Relaxed structures from a DFT study of HfCp2Me2 adsorbed on amorphous Si3N4 with 4.3 NH2 and 4.3 NH per nm²

They can include metastable forms and reference structures, such as a clean host or a free molecule. Learned potentials proposed many of the starting structures, and made any amorphous part.

A slab (C12H44HfN46Si31), relaxed in r2SCAN+rVV10 with the first 39 atoms held:
134
Lattice="10.7284 0 0 0.5929 10.8538 0 0 0 30" pbc="T T F"
H 2.188 4.547 5
H 5.754 2.33 5.18
H 10.494 4.261 5.169
H 3.997 7.335 5.398
H 6.981 8.052 5.417
H 3.483 2.948 5.589
H 6.258 10.457 5.727
H 5.228 4.859 5.786
Si 1.007 4.577 5.898
H 1.956 8.568 6.009
H 10.335 1.802 6.179
N 3.734 6.919 6.282
Si 5.192 1.868 6.478
N 3.711 2.662 6.536
N 8.811 6.255 6.483
H 2.967 10.382 6.474
N 5.474 0.144 6.553
H 8.732 0.884 6.606
H 11.187 8.916 6.608
N 0.959 6.191 6.706
Si 7.428 7.49 6.714
N 8.138 0.096 6.828
Si 4.791 5.75 6.882
Si 2.231 7.385 6.867
N 10.335 8.554 7.019
N 1.193 3.546 7.276
Si 10.277 6.88 7.401
N 3.258 10.443 7.433
Si 10.619 2.415 7.501
N 6.178 6.616 7.522
Si 6.697 0.455 7.707
N 6.376 2.136 7.84
Si 2.889 3.427 7.774
Si 9.291 9.658 7.783
Si 8.696 4.95 7.914
N 7.897 8.588 7.904
N 9.094 3.269 7.985
N 3.942 4.813 8.137
N 2.371 7.853 8.543
Si 2.265 0.795 8.616
N 0.544 1.138 8.556
Si 3.486 9.26 8.63
Si 7.494 3.03 8.837
N 9.799 5.963 8.788
N 7.274 4.741 8.893
N 3.072 2.265 9.004
N 4.98 8.624 8.998
Si 6.637 8.919 9.039
Si 6.424 6.201 9.218
N 7.102 10.533 9.341
N 9.647 10.534 9.305
Si 3.918 5.096 9.822
N 3.432 10.56 9.807
Si 10.528 0.269 9.888
Si 1.965 7.068 10.099
N 7.027 7.595 10.106
N 5.011 6.281 10.248
N 2.292 5.343 10.268
N 7.782 2.458 10.458
Si 10.033 5.747 10.45
Si 8.43 10.347 10.501
Si 3.647 2.448 10.63
N 4.627 3.791 10.601
Si 4.707 7.942 10.619
N 0.973 9.682 10.597
N 10.521 4.113 10.824
N 11.112 7.054 10.758
N 3.035 7.993 11.138
N 4.738 1.269 11.246
N 10.477 1.357 11.257
Si 9.429 2.773 11.268
N 8.974 8.872 11.339
Si 4.379 10.703 11.265
Si 1.457 4.261 11.388
Si 10.643 8.581 11.409
Si 6.447 1.768 11.54
H 5.112 4.016 11.463
N 8.722 6.033 11.513
Si 7.929 7.529 11.543
N 2.219 2.697 11.601
N 5.254 9.275 11.596
Si 2.147 9.37 11.832
N 7.384 0.386 11.897
Si 1.258 1.388 12.226
H 8.585 5.347 12.247
N 2.943 10.833 12.314
H 5.816 9.128 12.43
H 7.829 10.65 12.705
N 6.194 2.861 12.834
N 9.001 3.195 12.905
N 1.574 4.994 12.947
N 0.856 8.826 12.866
H 1.195 5.928 13.033
N 7.101 7.745 13.041
H 6.916 3.477 13.174
H 6.425 7.052 13.34
H 8.563 2.429 13.407
H 5.4 2.746 13.443
H 9.849 3.421 13.417
H 4.395 5.037 13.45
H 1.288 4.422 13.731
H 0.925 8.206 13.661
N 0.726 1.767 13.828
H 7.711 7.948 13.822
H 3.204 7.357 13.878
H 10.632 1.236 14.091
C 4.684 5.746 14.21
C 4.047 6.987 14.439
H 1.433 1.599 14.535
H 3.196 3.099 14.484
H 6.432 4.797 15.237
C 5.739 5.62 15.157
H 1.088 6.287 15.313
C 4.692 7.62 15.522
C 3.178 3.22 15.559
H 1.042 3.716 15.953
C 5.74 6.782 15.963
H 4.412 8.567 15.959
H 5.29 2.837 16.17
C 1.632 6.555 16.225
H 1.762 7.643 16.217
C 2.038 3.549 16.332
C 4.279 3.097 16.445
Hf 3.61 5.509 16.43
H 6.405 6.981 16.789
H 0.978 6.302 17.067
C 2.438 3.643 17.682
C 3.819 3.359 17.754
H 4.134 7.406 18.441
H 1.805 3.921 18.511
C 4.106 6.311 18.462
H 4.42 3.368 18.649
H 5.07 5.979 18.863
H 3.343 6.01 19.189

A slab (C12H44HfN46Si31), relaxed in r2SCAN+rVV10 with the first 39 atoms held:
134
Lattice="10.7284 0 0 0.5929 10.8538 0 0 0 30" pbc="T T F"
H 2.188 4.547 5
H 5.754 2.33 5.18
H 10.494 4.261 5.169
H 3.997 7.335 5.398
H 6.981 8.052 5.417
H 3.483 2.948 5.589
H 6.258 10.457 5.727
H 5.228 4.859 5.786
Si 1.007 4.577 5.898
H 1.956 8.568 6.009
H 10.335 1.802 6.179
N 3.734 6.919 6.282
Si 5.192 1.868 6.478
N 3.711 2.662 6.536
N 8.811 6.255 6.483
H 2.967 10.382 6.474
N 5.474 0.144 6.553
H 8.732 0.884 6.606
H 11.187 8.916 6.608
N 0.959 6.191 6.706
Si 7.428 7.49 6.714
N 8.138 0.096 6.828
Si 4.791 5.75 6.882
Si 2.231 7.385 6.867
N 10.335 8.554 7.019
N 1.193 3.546 7.276
Si 10.277 6.88 7.401
N 3.258 10.443 7.433
Si 10.619 2.415 7.501
N 6.178 6.616 7.522
Si 6.697 0.455 7.707
N 6.376 2.136 7.84
Si 2.889 3.427 7.774
Si 9.291 9.658 7.783
Si 8.696 4.95 7.914
N 7.897 8.588 7.904
N 9.094 3.269 7.985
N 3.942 4.813 8.137
N 2.371 7.853 8.543
Si 2.264 0.794 8.616
N 0.542 1.139 8.56
Si 3.487 9.26 8.629
Si 7.496 3.029 8.837
N 9.798 5.965 8.788
N 7.275 4.741 8.895
N 3.075 2.262 8.999
N 4.98 8.624 8.999
Si 6.638 8.918 9.04
Si 6.424 6.201 9.218
N 7.103 10.531 9.342
N 9.647 10.531 9.309
Si 3.919 5.095 9.822
N 3.428 10.558 9.808
Si 10.528 0.27 9.893
Si 1.966 7.065 10.099
N 7.029 7.593 10.107
N 5.011 6.281 10.248
N 2.291 5.341 10.261
Si 10.031 5.745 10.449
N 7.786 2.455 10.457
Si 8.429 10.343 10.503
Si 3.654 2.446 10.624
N 4.631 3.79 10.595
Si 4.706 7.942 10.619
N 0.969 9.681 10.6
N 10.519 4.11 10.815
N 0.385 7.049 10.762
N 3.034 7.99 11.141
N 4.741 1.265 11.24
N 10.481 1.355 11.268
Si 9.431 2.77 11.271
N 8.972 8.867 11.347
Si 4.378 10.703 11.265
Si 1.456 4.255 11.377
Si 10.641 8.577 11.409
Si 6.449 1.766 11.539
H 5.122 4.003 11.458
N 8.727 6.033 11.521
Si 7.925 7.524 11.548
N 2.223 2.698 11.586
N 5.254 9.275 11.595
Si 2.148 9.369 11.829
N 7.385 0.383 11.898
Si 1.268 1.397 12.23
H 8.573 5.333 12.239
N 2.941 10.832 12.314
H 5.798 9.124 12.44
H 7.833 10.652 12.709
N 6.194 2.869 12.819
N 9.009 3.198 12.908
N 1.557 4.981 12.94
N 0.857 8.822 12.868
H 1.092 5.874 13.038
N 7.086 7.727 13.046
H 6.932 3.467 13.158
H 6.421 7.02 13.34
H 8.578 2.433 13.417
H 9.859 3.432 13.413
H 4.404 4.991 13.371
H 5.424 2.736 13.456
H 0.951 8.158 13.623
H 1.335 4.37 13.716
N 0.78 1.815 13.841
H 7.693 7.932 13.829
H 3.174 7.232 14.033
H 10.733 1.25 14.17
C 4.694 5.633 14.188
H 1.545 1.701 14.499
H 3.297 3.063 14.516
C 4.019 6.816 14.56
H 6.442 4.598 15.115
C 5.757 5.433 15.102
H 1.01 6.471 15.213
H 4.671 2.744 15.577
C 3.635 3.106 15.559
C 4.664 7.349 15.704
H 0.785 3.872 15.848
C 5.744 6.496 16.033
H 3.036 2.398 16.14
C 1.286 6.023 16.153
H 4.395 8.259 16.219
Hf 3.622 5.186 16.417
C 1.153 4.658 16.492
H 6.419 6.617 16.865
C 1.831 6.703 17.273
H 2.04 7.76 17.331
C 1.623 4.493 17.813
H 5.822 4.263 17.918
C 4.853 4.676 18.22
H 1.692 3.557 18.347
C 2.031 5.754 18.299
H 4.343 3.922 18.828
H 5.064 5.524 18.882
H 2.45 5.953 19.272

A slab (C12H44HfN46Si31), relaxed in r2SCAN+rVV10 with the first 39 atoms held:
134
Lattice="10.7284 0 0 0.5929 10.8538 0 0 0 30" pbc="T T F"
H 2.188 4.547 5
H 5.754 2.33 5.18
H 10.494 4.261 5.169
H 3.997 7.335 5.398
H 6.981 8.052 5.417
H 3.483 2.948 5.589
H 6.258 10.457 5.727
H 5.228 4.859 5.786
Si 1.007 4.577 5.898
H 1.956 8.568 6.009
H 10.335 1.802 6.179
N 3.734 6.919 6.282
Si 5.192 1.868 6.478
N 3.711 2.662 6.536
N 8.811 6.255 6.483
H 2.967 10.382 6.474
N 5.474 0.144 6.553
H 8.732 0.884 6.606
H 11.187 8.916 6.608
N 0.959 6.191 6.706
Si 7.428 7.49 6.714
N 8.138 0.096 6.828
Si 4.791 5.75 6.882
Si 2.231 7.385 6.867
N 10.335 8.554 7.019
N 1.193 3.546 7.276
Si 10.277 6.88 7.401
N 3.258 10.443 7.433
Si 10.619 2.415 7.501
N 6.178 6.616 7.522
Si 6.697 0.455 7.707
N 6.376 2.136 7.84
Si 2.889 3.427 7.774
Si 9.291 9.658 7.783
Si 8.696 4.95 7.914
N 7.897 8.588 7.904
N 9.094 3.269 7.985
N 3.942 4.813 8.137
N 2.371 7.853 8.543
Si 2.264 0.795 8.618
N 0.542 1.137 8.558
Si 3.488 9.26 8.628
Si 7.498 3.028 8.837
N 9.793 5.971 8.786
N 7.275 4.74 8.894
N 3.067 2.267 9.009
N 4.98 8.622 8.998
Si 6.638 8.918 9.04
Si 6.425 6.2 9.218
N 7.103 10.532 9.342
N 9.648 10.529 9.309
Si 3.919 5.092 9.823
N 3.433 10.557 9.806
Si 10.529 0.27 9.893
Si 1.967 7.06 10.098
N 7.027 7.593 10.107
N 5.012 6.278 10.248
N 2.293 5.335 10.267
Si 10.028 5.747 10.444
N 7.79 2.452 10.455
Si 8.43 10.343 10.503
Si 3.647 2.448 10.636
N 4.627 3.789 10.602
Si 4.709 7.94 10.617
N 0.972 9.68 10.599
N 10.516 4.11 10.787
N 0.386 7.046 10.762
N 3.036 7.984 11.144
N 4.742 1.269 11.246
N 10.483 1.356 11.266
Si 9.436 2.774 11.271
N 8.972 8.866 11.346
Si 4.383 10.703 11.264
Si 1.433 4.25 11.379
Si 10.643 8.576 11.407
Si 6.455 1.768 11.537
H 5.144 3.993 11.453
N 8.72 6.028 11.511
Si 7.926 7.522 11.546
N 2.22 2.704 11.615
N 5.258 9.273 11.592
Si 2.151 9.368 11.828
N 7.387 0.382 11.899
Si 1.262 1.388 12.245
H 8.597 5.345 12.251
N 2.949 10.828 12.31
H 5.8 9.122 12.438
H 7.834 10.651 12.709
N 6.216 2.893 12.803
N 9.048 3.232 12.906
N 0.859 8.821 12.866
N 1.345 4.943 12.962
H 1.269 5.952 12.982
N 7.093 7.725 13.049
H 7 3.434 13.142
H 4.507 5.005 13.34
H 9.894 3.58 13.354
H 6.442 7.009 13.352
H 8.708 2.463 13.473
H 5.496 2.719 13.488
H 2.043 4.63 13.622
H 0.935 8.171 13.634
H 7.705 7.941 13.825
N 0.749 1.724 13.859
H 3.138 7.185 14.04
H 10.697 1.143 14.142
C 4.71 5.629 14.197
H 3.358 2.952 14.394
H 1.496 1.591 14.53
C 3.973 6.771 14.583
H 6.478 4.645 15.139
C 5.754 5.447 15.138
H 1.004 6.488 15.282
C 3.668 3.035 15.442
H 4.719 2.718 15.489
H 0.789 3.847 15.578
C 4.561 7.294 15.762
H 3.089 2.302 16.014
C 5.668 6.48 16.096
C 1.271 5.936 16.168
C 1.133 4.54 16.334
H 4.237 8.177 16.293
Hf 3.599 5.072 16.398
H 6.316 6.606 16.949
C 1.791 6.476 17.373
C 1.57 4.217 17.638
H 1.996 7.518 17.567
H 5.812 4.143 17.877
H 1.627 3.225 18.058
C 4.823 4.499 18.186
C 1.965 5.409 18.284
H 4.331 3.687 18.734
H 4.99 5.308 18.906
H 2.36 5.486 19.284

A slab (C12H44HfN46Si31), relaxed in r2SCAN+rVV10 with the first 39 atoms held:
134
Lattice="10.7284 0 0 0.5929 10.8538 0 0 0 30" pbc="T T F"
H 2.188 4.547 5
H 5.754 2.33 5.18
H 10.494 4.261 5.169
H 3.997 7.335 5.398
H 6.981 8.052 5.417
H 3.483 2.948 5.589
H 6.258 10.457 5.727
H 5.228 4.859 5.786
Si 1.007 4.577 5.898
H 1.956 8.568 6.009
H 10.335 1.802 6.179
N 3.734 6.919 6.282
Si 5.192 1.868 6.478
N 3.711 2.662 6.536
N 8.811 6.255 6.483
H 2.967 10.382 6.474
N 5.474 0.144 6.553
H 8.732 0.884 6.606
H 11.187 8.916 6.608
N 0.959 6.191 6.706
Si 7.428 7.49 6.714
N 8.138 0.096 6.828
Si 4.791 5.75 6.882
Si 2.231 7.385 6.867
N 10.335 8.554 7.019
N 1.193 3.546 7.276
Si 10.277 6.88 7.401
N 3.258 10.443 7.433
Si 10.619 2.415 7.501
N 6.178 6.616 7.522
Si 6.697 0.455 7.707
N 6.376 2.136 7.84
Si 2.889 3.427 7.774
Si 9.291 9.658 7.783
Si 8.696 4.95 7.914
N 7.897 8.588 7.904
N 9.094 3.269 7.985
N 3.942 4.813 8.137
N 2.371 7.853 8.543
Si 2.261 0.795 8.616
N 0.54 1.14 8.563
Si 3.485 9.26 8.629
Si 7.495 3.029 8.839
N 9.8 5.963 8.787
N 7.275 4.742 8.893
N 3.079 2.26 8.996
N 4.979 8.625 8.994
Si 6.637 8.919 9.038
Si 6.423 6.2 9.217
N 7.101 10.531 9.343
N 9.644 10.525 9.312
Si 3.917 5.096 9.821
N 3.422 10.558 9.811
Si 10.522 0.272 9.897
Si 1.966 7.065 10.098
N 7.023 7.596 10.109
N 5.01 6.281 10.247
N 2.291 5.342 10.262
Si 10.036 5.743 10.448
N 7.784 2.458 10.459
Si 8.425 10.338 10.508
Si 3.655 2.446 10.62
N 4.635 3.791 10.597
Si 4.71 7.944 10.613
N 0.963 9.684 10.607
N 10.525 4.109 10.817
N 0.384 7.051 10.758
N 3.037 7.994 11.135
N 4.739 1.268 11.241
N 10.476 1.356 11.272
Si 9.429 2.777 11.276
Si 4.377 10.706 11.264
Si 1.46 4.257 11.385
Si 10.64 8.573 11.417
N 8.966 8.861 11.362
Si 6.448 1.772 11.547
H 5.078 4.036 11.475
N 8.73 6.028 11.516
Si 7.921 7.513 11.549
N 2.225 2.694 11.577
N 5.252 9.278 11.592
Si 2.145 9.366 11.826
N 7.381 0.384 11.896
Si 1.263 1.405 12.227
H 8.576 5.322 12.228
N 2.939 10.831 12.323
H 5.842 9.14 12.407
H 7.868 10.675 12.728
N 6.193 2.829 12.865
N 8.993 3.224 12.898
N 1.581 4.975 12.945
N 0.866 8.805 12.872
N 7.054 7.684 13.036
H 1.154 5.884 13.061
H 6.865 3.51 13.179
H 6.312 7.039 13.28
H 8.53 2.493 13.426
H 5.318 2.831 13.36
H 9.83 3.474 13.417
H 0.984 8.12 13.606
H 1.342 4.382 13.729
H 3.236 6.771 13.656
N 0.779 1.863 13.822
H 7.627 7.836 13.855
H 10.718 1.349 14.192
H 4.143 9.244 14.232
H 1.524 1.817 14.507
C 3.849 7.055 14.5
C 4.327 8.348 14.806
H 2.021 10.261 14.871
H 0.552 6.556 15.139
C 4.318 6.17 15.502
H 4.089 5.117 15.564
H 10.625 8.953 15.817
H 1.545 5.334 15.922
C 1.855 9.996 15.905
C 1.136 6.343 16.04
C 5.088 8.262 16
C 5.091 6.91 16.421
C 0.728 9.306 16.406
H 5.591 9.081 16.494
Hf 2.736 7.799 16.651
H 0.413 6.315 16.866
H 3.667 10.778 16.945
C 2.721 10.26 16.998
H 5.573 6.524 17.304
C 0.903 9.131 17.797
C 2.13 9.726 18.165
H 3.372 5.816 18.536
H 10.962 8.603 18.459
C 3.106 6.872 18.659
H 3.915 7.335 19.235
H 2.552 9.742 19.157
H 2.207 6.918 19.282

A slab (C12H44HfN46Si31), relaxed in r2SCAN+rVV10 with the first 39 atoms held:
134
Lattice="10.7284 0 0 0.5929 10.8538 0 0 0 30" pbc="T T F"
H 2.188 4.547 5
H 5.754 2.33 5.18
H 10.494 4.261 5.169
H 3.997 7.335 5.398
H 6.981 8.052 5.417
H 3.483 2.948 5.589
H 6.258 10.457 5.727
H 5.228 4.859 5.786
Si 1.007 4.577 5.898
H 1.956 8.568 6.009
H 10.335 1.802 6.179
N 3.734 6.919 6.282
Si 5.192 1.868 6.478
N 3.711 2.662 6.536
N 8.811 6.255 6.483
H 2.967 10.382 6.474
N 5.474 0.144 6.553
H 8.732 0.884 6.606
H 11.187 8.916 6.608
N 0.959 6.191 6.706
Si 7.428 7.49 6.714
N 8.138 0.096 6.828
Si 4.791 5.75 6.882
Si 2.231 7.385 6.867
N 10.335 8.554 7.019
N 1.193 3.546 7.276
Si 10.277 6.88 7.401
N 3.258 10.443 7.433
Si 10.619 2.415 7.501
N 6.178 6.616 7.522
Si 6.697 0.455 7.707
N 6.376 2.136 7.84
Si 2.889 3.427 7.774
Si 9.291 9.658 7.783
Si 8.696 4.95 7.914
N 7.897 8.588 7.904
N 9.094 3.269 7.985
N 3.942 4.813 8.137
N 2.371 7.853 8.543
Si 2.263 0.795 8.617
N 0.541 1.142 8.566
Si 3.487 9.26 8.628
Si 7.498 3.028 8.841
N 9.799 5.964 8.782
N 7.277 4.741 8.896
N 3.08 2.26 8.995
N 4.981 8.626 8.998
Si 6.639 8.918 9.041
Si 6.424 6.2 9.216
N 7.103 10.531 9.345
N 9.646 10.527 9.316
Si 3.925 5.092 9.824
N 3.428 10.558 9.807
Si 10.528 0.27 9.903
Si 1.965 7.063 10.102
N 7.032 7.591 10.103
N 5.012 6.283 10.248
N 2.3 5.338 10.284
Si 10.027 5.748 10.44
N 7.798 2.455 10.459
Si 8.424 10.343 10.511
Si 3.665 2.448 10.616
N 4.646 3.789 10.591
Si 4.705 7.944 10.614
N 0.965 9.677 10.6
N 10.511 4.112 10.802
N 11.107 7.049 10.752
N 3.036 7.988 11.14
N 4.745 1.266 11.239
N 10.498 1.353 11.287
Si 9.438 2.763 11.278
Si 4.381 10.706 11.261
Si 1.432 4.24 11.366
Si 10.635 8.574 11.412
N 8.96 8.864 11.367
H 5.113 3.998 11.47
N 8.733 6.034 11.52
Si 7.917 7.517 11.55
Si 6.456 1.779 11.556
N 2.231 2.707 11.571
N 5.258 9.277 11.59
Si 2.142 9.36 11.826
N 7.39 0.39 11.901
Si 1.306 1.397 12.244
H 8.525 5.305 12.192
N 2.937 10.824 12.31
H 5.77 9.116 12.451
H 7.907 10.696 12.746
N 6.2 2.892 12.819
N 9.036 3.24 12.903
N 0.859 8.801 12.862
N 1.306 4.849 12.998
N 7.041 7.654 13.04
H 0.865 5.761 13.06
H 6.958 3.452 13.176
H 6.418 6.899 13.3
H 9.81 3.718 13.352
H 8.68 2.521 13.521
H 5.425 2.766 13.46
H 2.188 4.894 13.496
H 0.951 8.131 13.611
H 7.605 7.9 13.843
N 0.887 1.823 13.901
H 3.692 1.775 13.889
H 0.928 2.844 13.955
H 10.654 1.555 14.081
H 3.208 3.366 14.466
H 2.475 9.339 14.729
H 4.811 10.626 14.658
C 3.478 2.355 14.792
H 10.984 10.451 15.186
H 4.409 2.439 15.368
C 4.223 10.435 15.541
H 9.645 1.137 15.616
C 2.998 9.745 15.579
H 0.675 4.286 15.84
C 10.415 0.411 15.922
Hf 1.863 1.297 16.126
C 1.034 3.659 16.645
H 3.206 4.148 16.715
C 3.917 0.039 16.849
H 10.056 0 16.873
C 2.534 9.747 16.919
H 4.779 0.618 17.143
C 2.371 3.591 17.107
H 9.928 2.604 17.331
H 1.616 9.305 17.27
C 0.258 2.779 17.428
C 3.473 10.441 17.701
C 2.424 2.653 18.152
C 1.115 2.136 18.345
H 3.307 2.377 18.708
H 3.405 10.619 18.763
H 0.817 1.397 19.073
